Relaxed surfaces of FeRh (Pm-3m)

Miller indices refer to the conventional cell with roughly a = 3.0 Å. A slab's termination, or an adsorbate's site, needn't be the most stable one. Unless it was free, the lattice is the bulk crystal's, which may come from another functional.

A (110) slab (4 Fe and 4 Rh atoms, net moment 17.1 μB), relaxed in RPBE:
8
Lattice="3.0328 0 0 0 4.289 0 0 0 20.7735" pbc="T T F"
Fe 0 2.145 7.123
Rh 1.516 0 7.282
Fe 0 0 9.304
Rh 1.516 2.145 9.299
Rh 1.516 0 11.475
Fe 0 2.145 11.469
Rh 1.516 2.145 13.492
Fe 0 0 13.651

A (110) slab with H added as an adsorbate (8 Fe, 1 H and 8 Rh atoms, net moment 34.2 μB), relaxed in RPBE with the first 8 atoms held:
17
Lattice="3.0328 4.289 0 -3.0328 4.289 0 0 0 20.7735" pbc="T T F"
Fe 0 2.145 5.873
Fe 0 6.434 5.873
Rh -1.516 4.289 6.032
Rh 1.516 4.289 6.032
Rh -1.516 2.145 8.049
Rh 1.516 2.145 8.049
Fe 0 0 8.054
Fe 0 4.289 8.054
Fe 0.013 2.142 10.201
Rh -1.516 4.271 10.221
Rh 1.516 4.306 10.241
Fe -0.013 6.431 10.201
Rh -1.516 6.418 12.224
Rh 1.516 6.39 12.25
Fe 0.01 4.273 12.418
Fe -0.01 8.562 12.418
H -1.516 3.452 13.337

A (110) slab with H added as an adsorbate (8 Fe, 1 H and 8 Rh atoms, net moment 34.2 μB), relaxed in RPBE with the first 8 atoms held:
17
Lattice="3.0328 4.289 0 -3.0328 4.289 0 0 0 20.7735" pbc="T T F"
Fe 0 2.145 5.873
Fe 0 6.434 5.873
Rh -1.516 4.289 6.032
Rh 1.516 4.289 6.032
Rh -1.516 2.145 8.049
Rh 1.516 2.145 8.049
Fe 0 0 8.054
Fe 0 4.289 8.054
Fe -0.001 2.151 10.196
Rh -1.518 4.296 10.231
Rh 1.517 4.295 10.23
Fe 0 6.443 10.204
Rh -1.505 2.163 12.261
Rh 1.499 2.164 12.261
Fe -0.002 4.318 12.404
Fe -0.001 8.556 12.423
H -0.003 1.729 13.236

A (110) slab with OH added as an adsorbate (8 Fe, 1 H, 1 O and 8 Rh atoms, net moment 35 μB), relaxed in RPBE with the first 8 atoms held:
18
Lattice="3.0328 4.289 0 -3.0328 4.289 0 0 0 20.7735" pbc="T T F"
Fe 0 2.145 5.873
Fe 0 6.434 5.873
Rh -1.516 4.289 6.032
Rh 1.516 4.289 6.032
Rh -1.516 2.145 8.049
Rh 1.516 2.145 8.049
Fe 0 0 8.054
Fe 0 4.289 8.054
Fe -0.005 2.146 10.196
Rh -1.516 4.277 10.238
Rh 1.516 4.304 10.227
Fe 0.005 6.435 10.196
Rh 1.516 2.202 12.175
Rh 1.516 6.298 12.239
Fe 0.02 4.273 12.479
Fe 3.013 4.273 12.479
O -1.516 3.808 13.783
H -1.517 3.574 14.726

A (110) slab with OH added as an adsorbate (8 Fe, 1 H, 1 O and 8 Rh atoms, net moment 35.1 μB), relaxed in RPBE with the first 8 atoms held:
18
Lattice="3.0328 4.289 0 -3.0328 4.289 0 0 0 20.7735" pbc="T T F"
Fe 0 2.145 5.873
Fe 0 6.434 5.873
Rh -1.516 4.289 6.032
Rh 1.516 4.289 6.032
Rh -1.516 2.145 8.049
Rh 1.516 2.145 8.049
Fe 0 0 8.054
Fe 0 4.289 8.054
Fe 0 2.145 10.195
Rh -1.516 4.289 10.245
Rh 1.516 4.289 10.223
Fe 0 6.434 10.195
Rh 1.516 2.243 12.21
Rh 1.516 6.335 12.21
Fe 0.033 4.289 12.474
Fe 3 4.289 12.474
O -1.516 4.289 13.806
H -1.517 4.289 14.779

A (110) slab (8 Fe and 8 Rh atoms, net moment 34.3 μB), relaxed in RPBE with the first 8 atoms held:
16
Lattice="3.0328 4.289 0 -3.0328 4.289 0 0 0 20.7735" pbc="T T F"
Fe 0 2.145 5.873
Fe 0 6.434 5.873
Rh -1.516 4.289 6.032
Rh 1.516 4.289 6.032
Rh -1.516 2.145 8.049
Rh 1.516 2.145 8.049
Fe 0 0 8.054
Fe 0 4.289 8.054
Fe 0 2.139 10.217
Rh -1.516 4.283 10.221
Rh 1.516 4.283 10.221
Fe 0 6.428 10.217
Rh -1.516 6.423 12.238
Rh 1.516 6.422 12.239
Fe -0.002 4.278 12.395
Fe 0.002 8.567 12.395
